Relaxed point defects in Ca3MnN3 (R-3c)

Each is one defect in a periodic cell, named by the atoms that it adds and removes. Nearby atoms may have rearranged, and its site needn't be the most stable one. Unless it was free, the lattice is the bulk crystal's, which may come from another functional.

One interstitial He atom (Ca24HeMn8N24, net moment 16 μB), relaxed in r2SCAN with the lattice free:
57
Lattice="7.133 4.1183 -5.0472 7.133 -4.1183 5.0472 0 -8.2365 -5.0472" pbc="T T T"
Ca 8.542 -6.617 -6.38
N 6.199 -5.603 -6.392
Mn 7.107 -4.104 -6.367
N 8.833 -4.121 -6.36
Ca 8.562 -1.602 -6.352
Ca 4.227 -4.036 -6.35
N 6.249 -2.594 -6.348
Ca 2.12 -8.691 -3.862
Ca 6.435 -6.156 -3.862
Ca 2.082 -3.687 -3.862
Ca 9.166 -8.637 -3.842
N 4.415 -7.667 -3.83
N 11.509 -7.71 -3.799
N 1.822 -6.185 -3.83
Mn 3.546 -6.178 -3.831
N 8.927 -6.163 -3.844
Mn 10.664 -6.175 -3.825
Ca 13.557 -6.189 -3.811
N 4.401 -4.681 -3.83
N 11.541 -4.688 -3.832
Ca 9.224 -3.664 -3.838
Ca 5.664 -2.487 -3.811
N 7.971 -1.492 -3.832
N 5.371 0.047 -3.799
Mn 7.122 0.012 -3.825
Ca 10.017 0.003 -3.838
N 8.001 1.51 -3.844
Ca 5.739 2.539 -3.842
Ca 8.484 -10.777 -1.303
N 6.224 -9.747 -1.301
N 8.854 -8.286 -1.345
Ca 4.208 -8.24 -1.305
Mn 7.103 -8.249 -1.32
N 6.254 -6.745 -1.313
Ca 8.561 -5.75 -1.333
Ca 5.001 -4.573 -1.305
Ca 12.142 -4.55 -1.282
N 9.824 -3.557 -1.313
N 2.683 -3.549 -1.313
Mn 3.561 -2.062 -1.32
N 5.298 -2.074 -1.301
Ca 7.79 -2.081 -1.282
Mn 10.679 -2.059 -1.313
N 12.403 -2.052 -1.313
Ca 0.668 -2.049 -1.333
N 9.81 -0.57 -1.313
N 2.717 -0.526 -1.345
Ca 5.06 0.399 -1.303
Ca 12.104 0.453 -1.282
Ca 5.663 -6.635 1.209
N 7.976 -5.643 1.204
Ca 9.999 -4.199 1.205
N 5.391 -4.117 1.216
Mn 7.118 -4.133 1.222
N 8.024 -2.634 1.248
Ca 5.683 -1.621 1.236
He 10.679 -2.059 2.468
